Relaxed structures: Na2Zn3Te4

Superlattices of Na2Zn3Te4 and Li2Zn3Te4 were built with (111) interfaces. Each has n planes of Na and then n of Li, and n was varied. Indices refer to the conventional cell of the ordered crystal (P-43m). Each stands free: its atoms and lattice relaxed, so the two kinds of layer share one in-plane lattice. The two pure crystals are given unstrained, in the same structure.

NaLiZn3Te4 (P-43m), 1 + 1 superlattice, relaxed in LDA (Quantum ESPRESSO):
{"group": "P-43m", "cell": {"a": 6.237}, "sites": [["Li", "1a", 0, 0, 0], ["Na", "1b", 0.5, 0.5, 0.5], ["Te", "4e", 0.2406, 0.2406, 0.7594], ["Zn", "3d", 0, 0, 0.5]]}

Li2Zn3Te4 (P-43m), relaxed in LDA (Quantum ESPRESSO):
{"group": "P-43m", "cell": {"a": 6.076}, "sites": [["Li", "1a", 0, 0, 0], ["Li", "1b", 0.5, 0.5, 0.5], ["Te", "4e", 0.2524, 0.2524, 0.2524], ["Zn", "3d", 0, 0, 0.5]]}
